Relaxed structures: Pm-3m HoHg(111) on P4/nmm NaMgAs(001)

5 cells of HoHg(111) on 6 of NaMgAs(001), with [1-21] along [100]; the film is strained by +1.2% and −2.6% in the plane and +0.8% along its normal. The learned potential PET-MAD placed the film on the substrate, for up to three pairs of terminations. DFT then relaxed up to 6 Å on each side of the interface, with the rest of the substrate held and the rest of the film rigid, and the same atoms of each slab alone.

The interface (36 As, 30 Hg, 30 Ho, 36 Mg and 36 Na atoms), relaxed in r2SCAN+rVV10:
168
Lattice="-8.7307 0 0 -4.3654 -13.0961 0 0 0 46.08" pbc="T T F"
Na -8.737 -10.91 6.714
Na -4.372 -10.91 6.714
Na -8.737 -6.544 6.714
Na -4.372 -6.544 6.714
Na -8.737 -2.179 6.714
Na -4.372 -2.179 6.714
As -10.924 -13.093 7.634
As -6.559 -13.093 7.634
As -10.924 -8.728 7.634
As -6.559 -8.728 7.634
As -6.559 -4.362 7.634
As -2.193 -4.362 7.634
Mg -10.923 -10.912 9.194
Mg -6.558 -10.912 9.194
Mg -8.743 -8.732 9.192
Mg -4.378 -8.732 9.192
Mg -6.558 -6.547 9.194
Mg -2.192 -6.547 9.194
Mg -8.743 -4.366 9.192
Mg -4.378 -4.366 9.192
Mg -6.558 -2.181 9.194
Mg -2.192 -2.181 9.194
Mg -4.378 -0.001 9.192
Mg -0.012 -0.001 9.192
As -8.738 -10.911 10.722
As -4.373 -10.911 10.722
As -8.738 -6.546 10.722
As -4.373 -6.546 10.722
As -8.738 -2.18 10.722
As -4.373 -2.18 10.722
Na -10.913 -8.731 11.736
Na -6.548 -8.731 11.736
Na -6.548 -4.365 11.736
Na -2.183 -4.365 11.736
Na -6.548 0 11.736
Na -2.183 0 11.736
Na -8.731 -10.913 13.645
Na -4.365 -10.913 13.645
Na -8.731 -6.548 13.645
Na -4.365 -6.548 13.645
Na -8.731 -2.183 13.645
Na -4.365 -2.183 13.645
As -10.913 -8.731 14.69
As -6.548 -8.731 14.69
As -6.548 -4.365 14.69
As -2.183 -4.365 14.69
As -6.548 0 14.69
As -2.183 0 14.69
Mg -10.913 -10.913 16.233
Mg -6.548 -10.913 16.233
Mg -8.731 -8.731 16.233
Mg -4.365 -8.731 16.233
Mg -6.548 -6.548 16.233
Mg -2.183 -6.548 16.233
Mg -8.731 -4.365 16.233
Mg -4.365 -4.365 16.233
Mg -6.548 -2.183 16.233
Mg -2.183 -2.183 16.233
Mg -4.365 0 16.233
Mg 0 0 16.233
As -8.731 -10.913 17.776
As -4.365 -10.913 17.776
As -8.731 -6.548 17.776
As -4.365 -6.548 17.776
As -8.731 -2.183 17.776
As -4.365 -2.183 17.776
Na -10.913 -8.731 18.82
Na -6.548 -8.731 18.82
Na -6.548 -4.365 18.82
Na -2.183 -4.365 18.82
Na -6.548 0 18.82
Na -2.183 0 18.82
Na -8.731 -10.913 20.729
Na -4.365 -10.913 20.729
Na -8.731 -6.548 20.729
Na -4.365 -6.548 20.729
Na -8.731 -2.183 20.729
Na -4.365 -2.183 20.729
As -10.888 -8.718 21.754
As -6.534 -8.723 21.772
As -6.54 -4.381 21.823
As -2.175 -4.359 21.825
As -6.524 -0.021 21.758
As -2.169 -0.019 21.777
Mg -8.708 -8.729 23.243
Mg -4.344 -0.012 23.249
Mg -10.947 -10.916 23.268
Mg -6.483 -10.918 23.328
Mg -4.352 -8.761 23.348
Mg -2.19 -6.566 23.321
Mg -6.553 -2.175 23.324
Mg -13.084 -13.073 23.352
Mg -6.517 -6.57 23.37
Mg -4.361 -4.396 23.365
Mg -8.726 -4.345 23.363
Mg -2.154 -2.173 23.375
As -8.734 -10.92 24.829
As -4.326 -10.913 24.88
As -4.34 -6.629 24.923
As -8.726 -6.528 24.89
As -4.364 -2.215 24.894
As -8.704 -2.114 24.923
Na -10.666 -13.031 25.769
Na -10.641 -8.792 25.767
Na -2.275 -4.522 25.927
Na -6.639 -4.253 25.915
Na -6.9 -13.046 25.983
Na -6.921 -8.8 25.984
Ho -4.335 -7.951 27.734
Ho -8.697 -0.859 27.743
Ho -4.354 -2.736 27.845
Ho -8.845 -10.936 27.868
Ho -8.713 -6.034 27.852
Hg -5.859 -10.942 28.4
Hg -5.815 -5.497 28.632
Hg -1.461 -3.288 28.654
Hg -10.257 -8.41 28.762
Hg -5.895 -0.36 28.763
Ho -11.794 -10.949 29.751
Ho -7.131 -8.418 29.803
Ho -2.899 -5.671 29.849
Ho -2.759 -0.38 29.804
Ho -7.263 -3.138 29.856
Hg -8.696 -10.95 30.921
Hg -4.283 -8.342 30.901
Hg -8.666 -5.723 30.931
Hg -4.292 -3.081 30.923
Hg -8.642 -0.466 30.908
Ho -10.106 -8.339 31.949
Ho -5.737 -0.46 31.947
Ho -5.772 -10.947 32.006
Ho -5.757 -5.72 31.961
Ho -1.39 -3.08 31.96
Hg -11.558 -10.946 32.982
Hg -7.193 -8.326 32.982
Hg -2.827 -5.707 32.982
Hg -7.193 -3.088 32.982
Hg -2.827 -0.469 32.982
Ho -8.648 -10.946 34.047
Ho -4.282 -8.326 34.047
Ho -8.648 -5.707 34.047
Ho -4.282 -3.088 34.047
Ho -8.648 -0.469 34.047
Hg -5.724 -10.943 35.134
Hg -10.089 -8.323 35.134
Hg -5.724 -5.704 35.134
Hg -1.359 -3.085 35.134
Hg -5.724 -0.466 35.134
Ho -11.527 -10.948 36.203
Ho -7.162 -8.329 36.203
Ho -2.796 -5.71 36.203
Ho -7.162 -3.091 36.203
Ho -2.796 -0.471 36.203
Hg -8.595 -10.943 37.365
Hg -4.229 -8.324 37.365
Hg -8.595 -5.705 37.365
Hg -4.229 -3.086 37.365
Hg -8.595 -0.466 37.365
Ho -5.669 -10.945 38.365
Ho -10.034 -8.326 38.365
Ho -5.669 -5.707 38.365
Ho -1.304 -3.088 38.365
Ho -5.669 -0.468 38.365
Hg -11.436 -10.946 39.255
Hg -7.07 -8.327 39.255
Hg -2.705 -5.708 39.255
Hg -7.07 -3.089 39.255
Hg -2.705 -0.469 39.255

The strained slab of Pm-3m HoHg(111) alone (30 Hg and 30 Ho atoms), relaxed in r2SCAN+rVV10:
60
Lattice="-8.7307 0 0 -4.3654 -13.0961 0 0 0 25.6" pbc="T T F"
Ho -8.681 -10.961 7.235
Ho -4.315 -8.342 7.235
Ho -8.681 -5.723 7.235
Ho -4.315 -3.104 7.235
Ho -8.681 -0.485 7.235
Hg -5.745 -10.956 7.962
Hg -10.111 -8.337 7.962
Hg -5.745 -5.717 7.962
Hg -1.38 -3.098 7.962
Hg -5.745 -0.479 7.962
Ho -11.577 -10.955 9.161
Ho -7.212 -8.336 9.161
Ho -2.847 -5.717 9.161
Ho -7.212 -3.098 9.161
Ho -2.847 -0.478 9.161
Hg -8.648 -10.945 10.279
Hg -4.282 -8.326 10.279
Hg -8.648 -5.707 10.279
Hg -4.282 -3.088 10.279
Hg -8.648 -0.469 10.279
Ho -5.715 -10.945 11.308
Ho -10.081 -8.326 11.308
Ho -5.715 -5.707 11.308
Ho -1.35 -3.088 11.308
Ho -5.715 -0.469 11.308
Hg -11.515 -10.948 12.338
Hg -7.149 -8.329 12.338
Hg -2.784 -5.709 12.338
Hg -7.149 -3.09 12.338
Hg -2.784 -0.471 12.338
Ho -8.604 -10.948 13.403
Ho -4.239 -8.329 13.403
Ho -8.604 -5.709 13.403
Ho -4.239 -3.09 13.403
Ho -8.604 -0.471 13.403
Hg -5.681 -10.945 14.49
Hg -10.046 -8.325 14.49
Hg -5.681 -5.706 14.49
Hg -1.315 -3.087 14.49
Hg -5.681 -0.468 14.49
Ho -11.484 -10.95 15.56
Ho -7.118 -8.331 15.56
Ho -2.753 -5.712 15.56
Ho -7.118 -3.093 15.56
Ho -2.753 -0.473 15.56
Hg -8.551 -10.945 16.721
Hg -4.186 -8.326 16.721
Hg -8.551 -5.707 16.721
Hg -4.186 -3.088 16.721
Hg -8.551 -0.468 16.721
Ho -5.625 -10.947 17.722
Ho -9.991 -8.328 17.722
Ho -5.625 -5.709 17.722
Ho -1.26 -3.09 17.722
Ho -5.625 -0.47 17.722
Hg -11.393 -10.948 18.611
Hg -7.027 -8.329 18.611
Hg -2.662 -5.71 18.611
Hg -7.027 -3.091 18.611
Hg -2.662 -0.472 18.611

The interface (36 As, 30 Hg, 30 Ho, 36 Mg and 36 Na atoms), relaxed in r2SCAN+rVV10:
168
Lattice="-8.7307 0 0 -4.3654 -13.0961 0 0 0 46.08" pbc="T T F"
Na -8.737 -10.91 6.841
Na -4.372 -10.91 6.841
Na -8.737 -6.544 6.841
Na -4.372 -6.544 6.841
Na -8.737 -2.179 6.841
Na -4.372 -2.179 6.841
As -10.924 -13.093 7.762
As -6.559 -13.093 7.762
As -10.924 -8.728 7.762
As -6.559 -8.728 7.762
As -6.559 -4.362 7.762
As -2.193 -4.362 7.762
Mg -10.923 -10.912 9.321
Mg -6.558 -10.912 9.321
Mg -8.743 -8.732 9.32
Mg -4.378 -8.732 9.32
Mg -6.558 -6.547 9.321
Mg -2.192 -6.547 9.321
Mg -8.743 -4.366 9.32
Mg -4.378 -4.366 9.32
Mg -6.558 -2.181 9.321
Mg -2.192 -2.181 9.321
Mg -4.378 -0.001 9.32
Mg -0.012 -0.001 9.32
As -8.738 -10.911 10.849
As -4.373 -10.911 10.849
As -8.738 -6.546 10.849
As -4.373 -6.546 10.849
As -8.738 -2.18 10.849
As -4.373 -2.18 10.849
Na -10.913 -8.731 11.864
Na -6.548 -8.731 11.864
Na -6.548 -4.365 11.864
Na -2.183 -4.365 11.864
Na -6.548 0 11.864
Na -2.183 0 11.864
Na -8.731 -10.913 13.773
Na -4.365 -10.913 13.773
Na -8.731 -6.548 13.773
Na -4.365 -6.548 13.773
Na -8.731 -2.183 13.773
Na -4.365 -2.183 13.773
As -10.913 -8.731 14.818
As -6.548 -8.731 14.818
As -6.548 -4.365 14.818
As -2.183 -4.365 14.818
As -6.548 0 14.818
As -2.183 0 14.818
Mg -10.913 -10.913 16.36
Mg -6.548 -10.913 16.36
Mg -8.731 -8.731 16.36
Mg -4.365 -8.731 16.36
Mg -6.548 -6.548 16.36
Mg -2.183 -6.548 16.36
Mg -8.731 -4.365 16.36
Mg -4.365 -4.365 16.36
Mg -6.548 -2.183 16.36
Mg -2.183 -2.183 16.36
Mg -4.365 0 16.36
Mg 0 0 16.36
As -8.731 -10.913 17.903
As -4.365 -10.913 17.903
As -8.731 -6.548 17.903
As -4.365 -6.548 17.903
As -8.731 -2.183 17.903
As -4.365 -2.183 17.903
Na -10.913 -8.731 18.948
Na -6.548 -8.731 18.948
Na -6.548 -4.365 18.948
Na -2.183 -4.365 18.948
Na -6.548 0 18.948
Na -2.183 0 18.948
Na -8.731 -10.913 20.857
Na -4.365 -10.913 20.857
Na -8.731 -6.548 20.857
Na -4.365 -6.548 20.857
Na -8.731 -2.183 20.857
Na -4.365 -2.183 20.857
As -10.823 -13.076 21.854
As -6.579 -13.069 21.895
As -6.482 -4.405 21.898
As -2.2 -4.384 21.9
As -10.896 -8.694 21.961
As -6.561 -8.719 21.962
Mg -13.016 -13.094 23.291
Mg -2.188 -2.187 23.313
Mg -6.573 -10.897 23.445
Mg -8.678 -4.352 23.381
Mg -6.479 -2.195 23.405
Mg -8.747 -13.075 23.502
Mg -10.878 -10.879 23.463
Mg -4.358 -8.744 23.548
Mg -6.538 -6.576 23.525
Mg -2.193 -6.516 23.498
Mg -4.365 -4.39 23.53
Mg -8.729 -8.694 23.597
As -8.657 -2.138 24.815
As -4.332 -11.027 24.922
As -8.74 -6.419 25.041
As -8.77 -10.927 25.099
As -4.37 -6.56 25.094
As -4.357 -2.174 25.053
Na -1.941 -0.23 25.605
Na -1.948 -3.785 25.91
Na -10.896 -12.966 26.14
Na -6.509 -4.813 26.233
Na -10.844 -7.913 26.374
Na -6.433 -9.954 26.479
Hg -3.546 -10.372 27.707
Hg -7.887 -7.543 27.688
Hg -7.942 -2.393 27.671
Hg -7.84 -12.755 27.847
Hg -3.532 -5.23 27.774
Ho -4.734 -2.399 28.109
Ho -9.276 -10.223 28.395
Ho -4.948 -7.733 28.549
Ho -4.933 -12.914 28.728
Ho -9.305 -5.032 28.664
Hg -10.641 -12.93 29.288
Hg -6.299 -5.005 29.343
Hg -10.726 -7.647 29.528
Hg -6.381 -10.328 29.623
Hg -1.975 -2.416 29.564
Ho -12.112 -10.313 30.625
Ho -7.793 -7.607 30.623
Ho -3.5 -5.005 30.647
Ho -7.665 -2.417 30.57
Ho -7.896 -12.946 30.701
Hg -9.23 -10.26 31.727
Hg -4.877 -7.64 31.743
Hg -4.904 -12.916 31.774
Hg -9.268 -5.025 31.767
Hg -4.875 -2.425 31.776
Ho -10.68 -12.891 32.732
Ho -6.315 -10.271 32.732
Ho -10.68 -7.652 32.732
Ho -6.315 -5.033 32.732
Ho -1.95 -2.414 32.732
Hg -7.77 -12.891 33.797
Hg -12.135 -10.271 33.797
Hg -7.77 -7.652 33.797
Hg -3.405 -5.033 33.797
Hg -7.77 -2.414 33.797
Ho -4.834 -12.893 34.86
Ho -9.199 -10.274 34.86
Ho -4.834 -7.655 34.86
Ho -9.199 -5.035 34.86
Ho -4.834 -2.416 34.86
Hg -10.644 -12.888 36.03
Hg -6.278 -10.269 36.03
Hg -10.644 -7.65 36.03
Hg -6.278 -5.031 36.03
Hg -1.913 -2.412 36.03
Ho -7.705 -12.896 37.095
Ho -12.07 -10.276 37.095
Ho -7.705 -7.657 37.095
Ho -3.339 -5.038 37.095
Ho -7.705 -2.419 37.095
Hg -4.789 -12.895 38.396
Hg -9.155 -10.275 38.396
Hg -4.789 -7.656 38.396
Hg -9.155 -5.037 38.396
Hg -4.789 -2.418 38.396
Ho -10.589 -12.893 39.154
Ho -6.224 -10.274 39.154
Ho -10.589 -7.655 39.154
Ho -6.224 -5.036 39.154
Ho -1.859 -2.416 39.154

The strained slab of Pm-3m HoHg(111) alone (30 Hg and 30 Ho atoms), relaxed in r2SCAN+rVV10:
60
Lattice="-8.7307 0 0 -4.3654 -13.0961 0 0 0 25.6" pbc="T T F"
Hg -7.826 -12.885 7.127
Hg -3.459 -10.268 7.127
Hg -7.823 -7.647 7.128
Hg -3.459 -5.029 7.127
Hg -7.825 -2.412 7.128
Ho -4.872 -12.891 7.982
Ho -9.236 -10.267 7.983
Ho -4.867 -7.652 7.982
Ho -9.238 -5.034 7.983
Ho -4.869 -2.412 7.982
Hg -10.684 -12.894 8.937
Hg -6.318 -10.275 8.939
Hg -10.683 -7.656 8.949
Hg -6.319 -5.037 8.939
Hg -1.953 -2.418 8.944
Ho -7.756 -12.887 10.085
Ho -12.122 -10.273 10.086
Ho -7.752 -7.65 10.086
Ho -3.392 -5.03 10.086
Ho -7.753 -2.412 10.085
Hg -4.827 -12.894 11.177
Hg -9.192 -10.273 11.176
Hg -4.825 -7.655 11.177
Hg -9.191 -5.034 11.176
Hg -4.826 -2.413 11.177
Ho -10.633 -12.889 12.195
Ho -6.268 -10.27 12.195
Ho -10.633 -7.651 12.195
Ho -6.268 -5.032 12.195
Ho -1.902 -2.413 12.195
Hg -7.723 -12.889 13.259
Hg -12.088 -10.27 13.259
Hg -7.723 -7.651 13.259
Hg -3.357 -5.032 13.259
Hg -7.723 -2.413 13.259
Ho -4.786 -12.892 14.322
Ho -9.152 -10.273 14.322
Ho -4.786 -7.654 14.322
Ho -9.152 -5.034 14.322
Ho -4.786 -2.415 14.322
Hg -10.597 -12.887 15.493
Hg -6.231 -10.268 15.493
Hg -10.597 -7.649 15.493
Hg -6.231 -5.03 15.493
Hg -1.866 -2.41 15.493
Ho -7.657 -12.894 16.558
Ho -12.023 -10.275 16.558
Ho -7.657 -7.656 16.558
Ho -3.292 -5.037 16.558
Ho -7.657 -2.417 16.558
Hg -4.742 -12.893 17.859
Hg -9.107 -10.274 17.859
Hg -4.742 -7.655 17.859
Hg -9.107 -5.036 17.859
Hg -4.742 -2.417 17.859
Ho -10.542 -12.892 18.617
Ho -6.177 -10.273 18.617
Ho -10.542 -7.654 18.617
Ho -6.177 -5.035 18.617
Ho -1.811 -2.415 18.617
